Relaxed surfaces of Zr4CuPdGe4P2S2 (P-4m2)

Miller indices refer to the conventional cell with roughly a = 3.7 Å, c = 17.7 Å. A slab's termination, or an adsorbate's site, needn't be the most stable one. Unless it was free, the lattice is the bulk crystal's, which may come from another functional.

A (001) slab (1 Cu, 4 Ge, 2 P, 1 Pd, 2 S and 4 Zr atoms), relaxed in r2SCAN:
14
Lattice="3.7031 0 0 0 3.7031 0 0 0 30.4528" pbc="T T F"
S 1.852 0 7.423
Zr 0 1.852 8.382
Ge 0 0 10.477
P 1.852 1.852 10.454
Zr 1.852 0 12.57
Ge 0 1.852 13.535
Cu 0 0 15.226
Pd 1.852 1.852 15.226
Ge 1.852 0 16.918
Zr 0 1.852 17.883
Ge 0 0 19.975
P 1.852 1.852 19.999
Zr 1.852 0 22.071
S 0 1.852 23.03

A (001) slab with H added as an adsorbate (2 Cu, 8 Ge, 1 H, 4 P, 2 Pd, 4 S and 8 Zr atoms), relaxed in r2SCAN with the first 20 atoms held:
29
Lattice="3.7031 3.7031 0 -3.7031 3.7031 0 0 0 30.4528" pbc="T T F"
S -1.852 3.703 6.173
S 1.852 3.703 6.173
Zr 0 1.852 7.132
Zr 0 5.555 7.132
Ge 0 0 9.227
P -1.852 1.852 9.204
P 1.852 1.852 9.204
Ge 0 3.703 9.227
Zr -1.852 3.703 11.32
Zr 1.852 3.703 11.32
Ge 0 1.852 12.285
Ge 0 5.555 12.285
Cu 0 0 13.976
Pd -1.852 1.852 13.976
Pd 1.852 1.852 13.976
Cu 0 3.703 13.976
Ge -1.852 3.703 15.668
Ge 1.852 3.703 15.668
Zr 0 1.852 16.633
Zr 0 5.555 16.633
P 1.852 1.886 18.72
Ge 0.032 3.703 18.744
Ge 3.671 3.703 18.744
P 1.852 5.522 18.716
Zr -1.852 3.703 20.933
Zr 1.852 3.705 20.909
S 0.001 1.854 21.78
S -0.001 5.557 21.78
H -1.852 3.704 22.76

A (001) slab with H added as an adsorbate (2 Cu, 8 Ge, 1 H, 4 P, 2 Pd, 4 S and 8 Zr atoms), relaxed in r2SCAN with the first 20 atoms held:
29
Lattice="3.7031 3.7031 0 -3.7031 3.7031 0 0 0 30.4528" pbc="T T F"
S -1.852 3.703 6.173
S 1.852 3.703 6.173
Zr 0 1.852 7.132
Zr 0 5.555 7.132
Ge 0 0 9.227
P -1.852 1.852 9.204
P 1.852 1.852 9.204
Ge 0 3.703 9.227
Zr -1.852 3.703 11.32
Zr 1.852 3.703 11.32
Ge 0 1.852 12.285
Ge 0 5.555 12.285
Cu 0 0 13.976
Pd -1.852 1.852 13.976
Pd 1.852 1.852 13.976
Cu 0 3.703 13.976
Ge -1.852 3.703 15.668
Ge 1.852 3.703 15.668
Zr 0 1.852 16.633
Zr 0 5.555 16.633
Ge -0.001 0.005 18.712
Ge -0.001 3.698 18.712
P -1.841 1.852 18.752
P 1.841 1.852 18.752
Zr -1.853 3.703 20.753
Zr 1.851 3.703 20.753
S 0 1.851 21.776
S 0 5.554 21.822
H 0 1.852 23.126

A (001) slab with CO added as an adsorbate (1 C, 2 Cu, 8 Ge, 1 O, 4 P, 2 Pd, 4 S and 8 Zr atoms), relaxed in r2SCAN with the first 20 atoms held:
30
Lattice="3.7031 3.7031 0 -3.7031 3.7031 0 0 0 30.4528" pbc="T T F"
S -1.852 3.703 6.173
S 1.852 3.703 6.173
Zr 0 1.852 7.132
Zr 0 5.555 7.132
Ge 0 0 9.227
P -1.852 1.852 9.204
P 1.852 1.852 9.204
Ge 0 3.703 9.227
Zr -1.852 3.703 11.32
Zr 1.852 3.703 11.32
Ge 0 1.852 12.285
Ge 0 5.555 12.285
Cu 0 0 13.976
Pd -1.852 1.852 13.976
Pd 1.852 1.852 13.976
Cu 0 3.703 13.976
Ge -1.852 3.703 15.668
Ge 1.852 3.703 15.668
Zr 0 1.852 16.633
Zr 0 5.555 16.633
P 1.851 1.874 18.744
Ge 0.007 3.704 18.725
Ge 3.694 3.704 18.724
P 1.851 5.534 18.743
Zr -1.854 3.704 20.843
Zr 1.85 3.706 20.815
S -0.003 1.854 21.78
S -0.003 5.556 21.78
C -1.861 3.708 23.252
O -1.868 3.712 24.38

A (001) slab with CO added as an adsorbate (1 C, 2 Cu, 8 Ge, 1 O, 4 P, 2 Pd, 4 S and 8 Zr atoms), relaxed in r2SCAN with the first 20 atoms held:
30
Lattice="3.7031 3.7031 0 -3.7031 3.7031 0 0 0 30.4528" pbc="T T F"
S -1.852 3.703 6.173
S 1.852 3.703 6.173
Zr 0 1.852 7.132
Zr 0 5.555 7.132
Ge 0 0 9.227
P -1.852 1.852 9.204
P 1.852 1.852 9.204
Ge 0 3.703 9.227
Zr -1.852 3.703 11.32
Zr 1.852 3.703 11.32
Ge 0 1.852 12.285
Ge 0 5.555 12.285
Cu 0 0 13.976
Pd -1.852 1.852 13.976
Pd 1.852 1.852 13.976
Cu 0 3.703 13.976
Ge -1.852 3.703 15.668
Ge 1.852 3.703 15.668
Zr 0 1.852 16.633
Zr 0 5.555 16.633
P -1.851 1.852 18.741
P 1.852 1.852 18.744
Ge -3.702 3.703 18.723
Ge 0.001 3.703 18.722
Zr -1.85 3.702 20.817
Zr 1.853 3.705 20.816
S 0.002 1.851 21.782
S 0.002 5.555 21.784
O -1.813 3.663 24.708
C -1.792 2.633 25.166
